Relaxed structures: Fd-3m ZrMo2(111) on Fm-3m Be2C(111)

1 cell of ZrMo2(111) on 3 of Be2C(111), with [1-10] along [1-21]; the film is strained by −1.3% and −1.3% in the plane and +0.8% along its normal. The learned potential PET-MAD placed the film on the substrate, for up to three pairs of terminations. DFT then relaxed up to 6 Å on each side of the interface, with the rest of the substrate held and the rest of the film rigid, and the same atoms of each slab alone.

The interface (48 Be, 24 C, 12 Mo and 6 Zr atoms), relaxed in r2SCAN+rVV10:
90
Lattice="0 5.2971 0 -4.5874 -2.6486 0 0 0 44.8" pbc="T T F"
Be -3.058 -1.764 6.617
Be -1.529 0.885 6.617
Be 0 3.534 6.617
C -4.586 -0.882 7.09
C -1.528 -0.882 7.09
C -3.057 1.766 7.09
Be -4.586 -2.647 7.711
Be -3.057 0.001 7.711
Be -1.528 2.65 7.711
Be -4.586 -0.882 8.966
Be -1.528 -0.882 8.966
Be -3.057 1.767 8.966
C -3.058 0 9.603
C 0 0 9.603
C -1.529 2.649 9.603
Be -3.058 -1.765 10.212
Be -1.529 0.883 10.212
Be 0 3.532 10.212
Be -3.058 0 11.454
Be 0 0 11.454
Be -1.529 2.649 11.454
C -3.058 -1.766 12.078
C -1.529 0.883 12.078
C 0 3.531 12.078
Be -1.529 -0.883 12.702
Be -3.058 1.766 12.702
Be 0 1.766 12.702
Be -3.058 -1.766 13.951
Be -1.529 0.883 13.951
Be 0 3.531 13.951
C -1.529 -0.883 14.575
C -3.058 1.766 14.575
C 0 1.766 14.575
Be -3.058 0 15.199
Be 0 0 15.199
Be -1.529 2.649 15.199
Be -1.529 -0.883 16.448
Be -3.058 1.766 16.448
Be 0 1.766 16.448
C -3.058 0 17.072
C 0 0 17.072
C -1.529 2.649 17.072
Be -3.058 -1.766 17.696
Be -1.529 0.883 17.696
Be 0 3.531 17.696
Be -3.058 0 18.945
Be 0 0 18.945
Be -1.529 2.649 18.945
C -3.058 -1.766 19.569
C -1.529 0.883 19.569
C 0 3.531 19.569
Be -1.529 -0.883 20.194
Be -3.058 1.766 20.194
Be 0 1.766 20.194
Be -3.058 -1.766 21.436
Be -1.529 0.883 21.441
Be 0 3.531 21.435
C -1.529 -0.878 22.062
C -3.054 1.763 22.062
C -0.005 1.763 22.063
Be -3.077 -0.011 22.677
Be -4.57 2.637 22.677
Be -1.53 2.67 22.678
Be -1.534 -0.818 23.948
Be -3.001 1.736 23.948
Be -0.055 1.729 23.948
C -3.073 -0.011 24.564
C -4.572 2.641 24.566
C -1.531 2.666 24.567
Be -3.06 -1.765 25.013
Be -4.587 0.88 24.984
Be -1.532 0.882 25.407
Mo -3.606 -0.28 26.932
Mo -4.062 2.295 26.922
Mo -1.496 3.281 26.92
Zr -1.527 0.882 28.508
Mo -3.06 -1.766 29.1
Zr -0.003 3.53 29.662
Mo -2.298 -0.441 31.312
Mo -0.006 0.878 31.313
Mo -2.298 2.202 31.309
Zr -0.003 3.53 32.975
Mo -1.533 0.882 33.54
Zr -3.061 -1.766 34.08
Mo -3.055 0.882 35.732
Mo -0.763 2.204 35.728
Mo -0.761 4.855 35.727
Zr -3.049 3.531 37.354
Mo -4.579 0.878 37.848
Zr -1.52 0.884 38.322

The strained slab of Fd-3m ZrMo2(111) alone (12 Mo and 6 Zr atoms), relaxed in r2SCAN+rVV10:
18
Lattice="0 5.2971 0 -4.5874 -2.6486 0 0 0 25.6" pbc="T T F"
Mo -3.78 -0.376 7.101
Mo -3.967 2.212 7.088
Mo -1.474 3.452 7.106
Zr -1.542 0.877 8.623
Mo -3.064 -1.768 9.246
Zr -0.011 3.523 9.761
Mo -2.303 -0.439 11.438
Mo -0.016 0.88 11.437
Mo -2.302 2.199 11.436
Zr -0.011 3.532 13.102
Mo -1.541 0.883 13.667
Zr -3.069 -1.764 14.207
Mo -0.769 -0.441 15.854
Mo -3.063 0.884 15.859
Mo -0.771 2.206 15.856
Zr -3.058 -1.765 17.482
Mo 0 3.528 17.976
Zr -1.529 0.886 18.449

The interface (48 Be, 24 C, 12 Mo and 6 Zr atoms), relaxed in r2SCAN+rVV10:
90
Lattice="0 5.2971 0 -4.5874 -2.6486 0 0 0 44.8" pbc="T T F"
Be -3.058 -1.764 6.711
Be -1.529 0.885 6.711
Be 0 3.534 6.711
C -4.586 -0.882 7.184
C -1.528 -0.882 7.184
C -3.057 1.766 7.184
Be -4.586 -2.647 7.805
Be -3.057 0.001 7.805
Be -1.528 2.65 7.805
Be -4.586 -0.882 9.06
Be -1.528 -0.882 9.06
Be -3.057 1.767 9.06
C -3.058 0 9.696
C 0 0 9.696
C -1.529 2.649 9.696
Be -3.058 -1.765 10.305
Be -1.529 0.883 10.305
Be 0 3.532 10.305
Be -3.058 0 11.547
Be 0 0 11.547
Be -1.529 2.649 11.547
C -3.058 -1.766 12.172
C -1.529 0.883 12.172
C 0 3.531 12.172
Be -1.529 -0.883 12.796
Be -3.058 1.766 12.796
Be 0 1.766 12.796
Be -3.058 -1.766 14.044
Be -1.529 0.883 14.044
Be 0 3.531 14.044
C -1.529 -0.883 14.669
C -3.058 1.766 14.669
C 0 1.766 14.669
Be -3.058 0 15.293
Be 0 0 15.293
Be -1.529 2.649 15.293
Be -1.529 -0.883 16.542
Be -3.058 1.766 16.542
Be 0 1.766 16.542
C -3.058 0 17.166
C 0 0 17.166
C -1.529 2.649 17.166
Be -3.058 -1.766 17.79
Be -1.529 0.883 17.79
Be 0 3.531 17.79
Be -3.058 0 19.039
Be 0 0 19.039
Be -1.529 2.649 19.039
C -3.058 -1.766 19.663
C -1.529 0.883 19.663
C 0 3.531 19.663
Be -1.529 -0.883 20.287
Be -3.058 1.766 20.287
Be 0 1.766 20.287
Be -1.528 0.884 21.532
Be -3.059 3.529 21.532
Be -0.003 3.532 21.532
C -3.058 1.769 22.156
C -0.005 1.765 22.156
C -1.528 4.41 22.156
Be -3.059 0 22.761
Be -0.001 -0.001 22.781
Be -1.53 2.648 22.774
Be -4.582 -0.901 24.044
Be -1.521 -0.87 24.045
Be -3.079 1.767 24.045
C -3.061 -0.001 24.618
C -0.002 -0.001 24.677
C -1.532 2.647 24.684
Be -2.973 -1.694 25.239
Be -4.571 0.769 25.238
Be -1.637 0.921 25.237
Zr -0.005 -0.003 26.975
Mo -1.536 2.642 27.125
Zr -3.063 0.004 27.692
Mo -0.771 1.34 29.483
Mo -3.046 2.648 29.483
Mo -0.778 3.965 29.485
Zr -3.055 0.003 31.097
Mo -4.583 2.65 31.695
Zr -1.528 2.649 32.23
Mo -3.827 -1.32 33.888
Mo -1.525 -0.008 33.888
Mo -3.812 1.329 33.886
Zr -1.524 2.65 35.523
Mo -3.052 0.003 36.098
Zr -4.58 -2.643 36.644
Mo -2.058 1.261 38.187
Mo -0.046 2.882 38.182
Mo -2.455 3.797 38.187

The strained slab of Fd-3m ZrMo2(111) alone (12 Mo and 6 Zr atoms), relaxed in r2SCAN+rVV10:
18
Lattice="0 5.2971 0 -4.5874 -2.6486 0 0 0 25.6" pbc="T T F"
Zr -0.024 -0.005 7.088
Mo -1.555 2.638 7.591
Zr -3.081 -0.012 8.142
Mo -0.781 1.316 9.739
Mo -3.081 2.644 9.738
Mo -0.78 3.974 9.74
Zr -3.077 -0.003 11.386
Mo -0.019 -0.009 11.928
Zr -1.549 2.642 12.495
Mo -3.848 -1.327 14.154
Mo -1.546 -0.015 14.154
Mo -3.833 1.322 14.151
Zr -1.546 2.643 15.788
Mo -3.073 -0.004 16.363
Zr -0.014 -0.002 16.909
Mo -0.067 2.875 18.447
Mo -2.08 1.255 18.453
Mo -2.477 3.79 18.452

The interface (48 Be, 24 C, 12 Mo and 6 Zr atoms), relaxed in r2SCAN+rVV10:
90
Lattice="0 5.2971 0 -4.5874 -2.6486 0 0 0 46.08" pbc="T T F"
Be -3.058 -1.764 7.043
Be -1.529 0.885 7.043
Be 0 3.534 7.043
C -4.586 -0.882 7.516
C -1.528 -0.882 7.516
C -3.057 1.766 7.516
Be -4.586 -2.647 8.137
Be -3.057 0.001 8.137
Be -1.528 2.65 8.137
Be -4.586 -0.882 9.392
Be -1.528 -0.882 9.392
Be -3.057 1.767 9.392
C -3.058 0 10.029
C 0 0 10.029
C -1.529 2.649 10.029
Be -3.058 -1.765 10.638
Be -1.529 0.883 10.638
Be 0 3.532 10.638
Be -3.058 0 11.88
Be 0 0 11.88
Be -1.529 2.649 11.88
C -3.058 -1.766 12.504
C -1.529 0.883 12.504
C 0 3.531 12.504
Be -1.529 -0.883 13.128
Be -3.058 1.766 13.128
Be 0 1.766 13.128
Be -3.058 -1.766 14.377
Be -1.529 0.883 14.377
Be 0 3.531 14.377
C -1.529 -0.883 15.001
C -3.058 1.766 15.001
C 0 1.766 15.001
Be -3.058 0 15.625
Be 0 0 15.625
Be -1.529 2.649 15.625
Be -1.529 -0.883 16.874
Be -3.058 1.766 16.874
Be 0 1.766 16.874
C -3.058 0 17.498
C 0 0 17.498
C -1.529 2.649 17.498
Be -3.058 -1.766 18.122
Be -1.529 0.883 18.122
Be 0 3.531 18.122
Be -3.058 0 19.371
Be 0 0 19.371
Be -1.529 2.649 19.371
C -3.058 -1.766 19.995
C -1.529 0.883 19.995
C 0 3.531 19.995
Be -1.529 -0.883 20.619
Be -3.058 1.766 20.619
Be 0 1.766 20.619
Be -3.058 -1.766 21.864
Be -1.529 0.883 21.875
Be 0 3.532 21.875
C -1.518 -0.876 22.492
C -3.059 1.753 22.492
C -0.011 1.773 22.493
Be -4.572 -2.639 23.122
Be -3.057 -0.018 23.121
Be -1.546 2.657 23.121
Be -3.061 1.604 24.482
Be -0.139 1.85 24.482
Be -1.387 4.493 24.482
Be -3.059 -1.766 24.608
C -4.534 -2.613 25.01
C -3.056 -0.064 25.01
C -1.588 2.679 25.007
Be -1.529 0.885 25.942
Be -0.001 3.531 25.965
Zr -3.059 -1.763 26.917
Mo -0.788 -0.432 28.401
Mo -3.046 0.897 28.397
Mo -0.764 2.183 28.383
Zr -3.062 -1.767 30.061
Mo -0.004 3.526 30.632
Zr -1.532 0.88 31.158
Mo -3.829 -0.447 32.832
Mo -3.829 2.203 32.832
Mo -1.535 3.526 32.832
Zr -1.534 0.88 34.469
Mo -3.062 -1.769 35.045
Zr -0.005 3.531 35.581
Mo -4.572 -1.765 37.227
Mo -2.304 -0.456 37.226
Mo -2.301 2.221 37.224
Zr -4.585 0.89 38.739
Mo -1.534 0.887 39.159

The strained slab of Fd-3m ZrMo2(111) alone (12 Mo and 6 Zr atoms), relaxed in r2SCAN+rVV10:
18
Lattice="0 5.2971 0 -4.5874 -2.6486 0 0 0 25.6" pbc="T T F"
Zr -3.049 3.527 6.706
Mo -0.769 -0.417 8.135
Mo -3.021 0.884 8.13
Mo -0.767 2.186 8.118
Zr -3.044 -1.756 9.78
Mo -4.571 0.898 10.357
Zr -1.517 0.891 10.879
Mo -3.812 -0.435 12.551
Mo -3.813 2.215 12.551
Mo -1.518 3.538 12.55
Zr -1.517 0.893 14.187
Mo -3.046 -1.756 14.764
Zr -4.576 0.894 15.3
Mo -4.555 -1.752 16.946
Mo -2.287 -0.444 16.945
Mo -2.285 2.233 16.943
Zr -4.568 0.902 18.458
Mo -1.518 0.9 18.878
